Relaxed structures: Fm-3m Au(111) on P63/mmc Ta2AlC(0001)

13 cells of Au(111) on 12 of Ta2AlC(0001), with [3-41] along [1-100]; the film is strained by +1.4% and +1.4% in the plane and −1.9% along its normal. The learned potential PET-MAD placed the film on the substrate, for up to three pairs of terminations. DFT then relaxed up to 6 Å on each side of the interface, with the rest of the substrate held and the rest of the film rigid, and the same atoms of each slab alone.

The interface (Al24Au65C24Ta48), relaxed in r2SCAN+rVV10:
161
Lattice="0 10.6273 0 -9.2035 -5.3137 0 0 0 38.4" pbc="T T F"
Al -7.669 -0.891 7.458
Al -4.601 -0.891 7.458
Al -6.135 1.766 7.458
Al -3.067 1.766 7.458
Al 0 1.766 7.458
Al -7.669 4.423 7.458
Al -4.601 4.423 7.458
Al -1.534 4.423 7.458
Al -6.135 7.08 7.458
Al -3.067 7.079 7.458
Al 0 7.079 7.458
Al -1.534 9.736 7.458
Ta -7.671 -4.427 9.684
Ta -6.137 -1.77 9.684
Ta -3.069 -1.77 9.684
Ta -7.671 0.887 9.684
Ta -4.603 0.887 9.684
Ta -1.535 0.887 9.684
Ta -6.137 3.543 9.684
Ta -3.069 3.543 9.684
Ta -0.002 3.543 9.684
Ta -4.603 6.2 9.684
Ta -1.535 6.2 9.684
Ta -0.002 8.857 9.684
C -7.669 -2.657 10.936
C -4.601 -2.657 10.936
C -6.135 0 10.936
C -3.067 0 10.936
C 0.001 0 10.936
C -7.669 2.657 10.936
C -4.601 2.657 10.936
C -1.533 2.657 10.936
C -6.135 5.314 10.936
C -3.067 5.314 10.936
C 0.001 5.314 10.936
C -1.533 7.97 10.936
Ta -6.136 -3.542 12.204
Ta -7.67 -0.886 12.204
Ta -4.602 -0.886 12.204
Ta -1.534 -0.886 12.204
Ta -6.136 1.771 12.204
Ta -3.068 1.771 12.204
Ta 0 1.771 12.204
Ta -7.67 4.428 12.204
Ta -4.602 4.428 12.204
Ta -1.534 4.428 12.204
Ta -3.068 7.085 12.204
Ta 0 7.085 12.204
Al -7.67 -4.428 14.423
Al -6.136 -1.771 14.423
Al -3.068 -1.771 14.423
Al -7.67 0.886 14.423
Al -4.602 0.886 14.423
Al -1.534 0.886 14.423
Al -6.136 3.542 14.423
Al -3.068 3.542 14.423
Al 0 3.542 14.423
Al -4.602 6.199 14.423
Al -1.534 6.199 14.423
Al 0 8.856 14.423
Ta -4.599 -0.89 16.649
Ta -9.197 -3.548 16.664
Ta -7.674 -0.887 16.659
Ta -6.142 1.774 16.651
Ta -3.063 1.77 16.654
Ta -7.679 4.434 16.662
Ta -4.605 4.438 16.661
Ta -1.533 4.43 16.667
Ta -6.126 7.081 16.663
Ta -3.061 7.074 16.67
Ta -0.011 7.078 16.67
Ta -1.533 9.735 16.659
C -9.199 -5.308 17.918
C -7.66 -2.661 17.919
C -6.146 0.008 17.887
C -3.075 0.009 17.899
C -7.682 2.652 17.914
C -4.614 2.664 17.91
C -1.526 2.662 17.928
C -6.134 5.328 17.909
C -3.071 5.319 17.924
C -0.003 5.314 17.922
C -1.532 7.939 17.937
C -4.594 7.953 17.921
Ta -9.178 -1.777 19.117
Ta -6.109 -1.758 19.096
Ta -3.057 -1.762 19.094
Ta -7.669 0.878 19.145
Ta -4.616 0.877 19.115
Ta -1.529 0.869 19.129
Ta -3.072 3.533 19.094
Ta -6.157 3.554 19.095
Ta -0.013 8.861 19.125
Ta -7.647 6.189 19.169
Ta -4.593 6.181 19.192
Ta -1.529 6.154 19.211
Au -3.109 1.784 21.289
Au -0.112 1.802 21.346
Au -6.075 1.965 21.344
Au -6.25 -3.285 21.389
Au -4.389 -0.817 21.376
Au -1.649 -0.84 21.402
Au -7.037 -0.627 21.45
Au -9.083 1.902 21.378
Au -3.008 7.28 21.353
Au -8.162 4.564 21.457
Au -2.999 4.581 21.549
Au -5.562 4.724 21.468
Au -0.422 4.55 21.585
Au -5.983 -1.787 23.832
Au -0.361 -0.045 23.838
Au -5.282 1.053 23.823
Au -7.466 3.089 23.783
Au -6.756 5.959 23.837
Au -1.194 7.719 23.789
Au -8.788 -2.503 23.858
Au -3.184 -0.886 23.876
Au -8.175 0.365 23.862
Au -2.408 1.975 23.885
Au -4.605 3.859 23.899
Au -3.986 6.782 23.859
Au -1.795 4.868 23.995
Au -8.384 -4.203 26.196
Au -7.676 -1.342 26.196
Au -4.845 -0.524 26.196
Au -2.013 0.293 26.196
Au -6.968 1.519 26.196
Au -4.136 2.337 26.196
Au -1.305 3.154 26.196
Au -9.092 3.563 26.196
Au -6.26 4.38 26.196
Au -3.429 5.198 26.196
Au -0.597 6.015 26.196
Au -5.553 7.242 26.196
Au -2.721 8.059 26.196
Au -7.202 -2.978 28.517
Au -4.37 -2.161 28.517
Au -6.494 -0.117 28.517
Au -3.662 0.701 28.517
Au -0.831 1.518 28.517
Au -8.618 1.927 28.517
Au -5.786 2.744 28.517
Au -2.954 3.562 28.517
Au -0.123 4.379 28.517
Au -7.91 4.788 28.517
Au -5.078 5.606 28.517
Au -2.247 6.423 28.517
Au -1.538 9.284 28.517
Au -8.857 -2.569 30.891
Au -6.025 -1.751 30.891
Au -3.194 -0.934 30.891
Au -0.362 -0.116 30.891
Au -8.149 0.292 30.891
Au -5.317 1.11 30.891
Au -2.486 1.927 30.891
Au -7.441 3.154 30.891
Au -4.609 3.971 30.891
Au -1.778 4.789 30.891
Au -6.733 6.015 30.891
Au -3.901 6.832 30.891
Au -1.07 7.65 30.891

The strained slab of Fm-3m Au(111) alone (Au65), relaxed in r2SCAN+rVV10:
65
Lattice="0 10.6273 0 -9.2035 -5.3137 0 0 0 22.4" pbc="T T F"
Au -7.203 -2.966 6.551
Au -4.371 -2.149 6.551
Au -6.495 -0.106 6.551
Au -3.664 0.713 6.552
Au -0.832 1.531 6.552
Au -8.619 1.938 6.551
Au -5.789 2.756 6.551
Au -2.958 3.574 6.552
Au -0.125 4.391 6.552
Au -7.912 4.8 6.552
Au -5.08 5.618 6.552
Au -2.248 6.436 6.552
Au -1.539 9.297 6.552
Au -8.849 -2.561 8.894
Au -6.016 -1.744 8.894
Au -3.185 -0.926 8.894
Au -0.354 -0.108 8.894
Au -8.14 0.3 8.894
Au -5.309 1.118 8.894
Au -2.478 1.935 8.894
Au -7.434 3.161 8.895
Au -4.602 3.979 8.894
Au -1.77 4.796 8.894
Au -6.725 6.023 8.894
Au -3.893 6.84 8.894
Au -1.061 7.657 8.894
Au -8.376 -4.198 11.201
Au -7.668 -1.337 11.201
Au -4.836 -0.519 11.201
Au -2.004 0.298 11.201
Au -6.96 1.525 11.201
Au -4.128 2.342 11.201
Au -1.296 3.16 11.201
Au -9.084 3.568 11.201
Au -6.252 4.386 11.201
Au -3.42 5.203 11.201
Au -0.588 6.021 11.201
Au -5.544 7.247 11.201
Au -2.712 8.065 11.201
Au -7.194 -2.973 13.522
Au -4.362 -2.155 13.522
Au -6.486 -0.111 13.522
Au -3.654 0.706 13.522
Au -0.822 1.524 13.522
Au -8.609 1.932 13.522
Au -5.777 2.75 13.522
Au -2.946 3.567 13.522
Au -0.114 4.385 13.522
Au -7.901 4.793 13.522
Au -5.07 5.611 13.522
Au -2.238 6.429 13.522
Au -1.53 9.29 13.522
Au -8.848 -2.563 15.896
Au -6.017 -1.746 15.896
Au -3.185 -0.928 15.896
Au -0.353 -0.111 15.896
Au -8.14 0.298 15.896
Au -5.309 1.116 15.896
Au -2.477 1.933 15.896
Au -7.433 3.159 15.896
Au -4.601 3.977 15.896
Au -1.769 4.794 15.896
Au -6.725 6.02 15.896
Au -3.893 6.838 15.896
Au -1.061 7.655 15.896

The interface (Al24Au65C24Ta48), relaxed in r2SCAN+rVV10:
161
Lattice="0 10.6273 0 -9.2035 -5.3137 0 0 0 38.4" pbc="T T F"
Ta -9.199 -3.541 7.554
Ta -6.131 -3.541 7.554
Ta -7.665 -0.884 7.554
Ta -4.597 -0.884 7.554
Ta -9.199 1.773 7.554
Ta -6.131 1.773 7.554
Ta -3.064 1.773 7.554
Ta -7.665 4.43 7.554
Ta -4.597 4.43 7.554
Ta -1.53 4.43 7.554
Ta -3.064 7.086 7.554
Ta -1.53 9.743 7.554
C -7.664 -2.656 8.835
C -9.198 0 8.835
C -6.13 0 8.835
C -3.062 0 8.835
C -7.664 2.657 8.835
C -4.596 2.657 8.835
C -1.528 2.657 8.835
C -9.198 5.314 8.835
C -6.13 5.314 8.835
C -3.062 5.314 8.835
C -4.596 7.971 8.835
C -1.528 7.971 8.835
Ta -9.2 -1.77 10.096
Ta -6.132 -1.77 10.096
Ta -7.666 0.886 10.096
Ta -4.598 0.886 10.096
Ta -1.53 0.886 10.096
Ta -9.2 3.543 10.096
Ta -6.132 3.543 10.096
Ta -3.064 3.543 10.096
Ta -7.666 6.2 10.096
Ta -4.598 6.2 10.096
Ta -1.53 6.2 10.096
Ta -3.064 8.857 10.096
Al -6.136 -3.542 12.303
Al -7.67 -0.886 12.303
Al -4.602 -0.886 12.303
Al -1.534 -0.886 12.303
Al -6.136 1.771 12.303
Al -3.068 1.771 12.303
Al 0 1.771 12.303
Al -7.67 4.428 12.303
Al -4.602 4.428 12.303
Al -1.534 4.428 12.303
Al -3.068 7.085 12.303
Al 0 7.085 12.303
Ta -7.681 -4.426 14.523
Ta -6.139 -1.771 14.528
Ta -3.076 -1.773 14.53
Ta -7.673 0.89 14.53
Ta -4.606 0.881 14.523
Ta -1.542 0.889 14.528
Ta -6.143 3.541 14.523
Ta -3.073 3.544 14.523
Ta -0.007 3.546 14.527
Ta -4.608 6.203 14.523
Ta -1.535 6.205 14.523
Ta -0.003 8.856 14.527
C -7.677 -2.661 15.789
C -9.202 0.005 15.791
C -6.13 -0.008 15.792
C -3.073 -0.007 15.794
C -0.003 0.002 15.791
C -7.662 2.652 15.799
C -4.601 2.653 15.776
C -1.54 2.663 15.795
C -6.139 5.308 15.774
C -3.071 5.314 15.775
C -4.606 7.961 15.799
C -1.529 7.967 15.793
Ta -7.668 -0.892 17.035
Ta -6.112 1.759 17.04
Ta -3.073 1.765 17.035
Ta -0.008 1.772 17.047
Ta -7.663 4.429 17.034
Ta -4.601 4.422 17.026
Ta -1.538 4.443 17.032
Ta -6.147 7.065 17.031
Ta -3.058 7.072 17.04
Ta -1.531 9.737 17.037
Ta -4.599 -0.905 17.058
Ta -9.189 1.771 17.058
Al -6.22 -1.83 19.219
Al -7.593 0.835 19.222
Al -1.594 0.862 19.227
Al -9.2 3.62 19.231
Al -6.102 3.573 19.223
Al -3.126 3.564 19.218
Al -0.006 3.624 19.21
Al -4.605 6.139 19.22
Al -3 8.809 19.24
Al -7.865 -4.406 19.339
Al -4.531 0.715 19.347
Al -1.419 6.35 19.356
Au -1.668 4.499 21.133
Au -6.157 6.904 21.143
Au -6.006 1.836 21.151
Au -3.008 1.976 21.241
Au -7.535 4.264 21.237
Au -3.308 7.021 21.249
Au -4.605 4.413 21.303
Au -8.552 -2.364 21.514
Au -6.051 -0.918 21.53
Au -3.286 -0.729 21.479
Au -0.569 0.492 21.483
Au -8.514 0.586 21.528
Au -0.865 8.2 21.459
Au -4.24 2.801 23.735
Au -6.284 4.871 23.732
Au -3.484 5.599 23.746
Au -8.385 -3.801 23.849
Au -5.55 -2.91 23.761
Au -4.895 0.01 23.848
Au -2.115 0.764 23.811
Au -7.068 2.002 23.762
Au -1.36 3.541 23.758
Au -9.103 4.03 23.813
Au -0.738 6.42 23.831
Au -2.756 8.464 23.813
Au -7.734 -0.892 23.88
Au -7.257 -2.522 26.124
Au -4.425 -1.705 26.124
Au -1.593 -0.887 26.124
Au -6.549 0.339 26.124
Au -3.717 1.156 26.124
Au -0.885 1.974 26.124
Au -8.673 2.382 26.124
Au -5.841 3.2 26.124
Au -3.009 4.017 26.124
Au -0.177 4.835 26.124
Au -7.965 5.244 26.124
Au -5.133 6.061 26.124
Au -2.301 6.879 26.124
Au -8.907 -2.115 28.446
Au -6.075 -1.297 28.446
Au -3.243 -0.48 28.446
Au -0.411 0.338 28.446
Au -8.199 0.746 28.446
Au -5.367 1.564 28.446
Au -2.535 2.381 28.446
Au -7.491 3.608 28.446
Au -4.659 4.425 28.446
Au -1.827 5.242 28.446
Au -6.783 6.469 28.446
Au -3.951 7.286 28.446
Au -1.119 8.104 28.446
Au -8.438 -3.749 30.819
Au -5.606 -2.932 30.819
Au -7.73 -0.888 30.819
Au -4.898 -0.07 30.819
Au -2.066 0.747 30.819
Au -7.022 1.973 30.819
Au -4.19 2.791 30.819
Au -1.358 3.608 30.819
Au -9.146 4.017 30.819
Au -6.314 4.834 30.819
Au -3.482 5.652 30.819
Au -0.65 6.469 30.819
Au -2.774 8.513 30.819
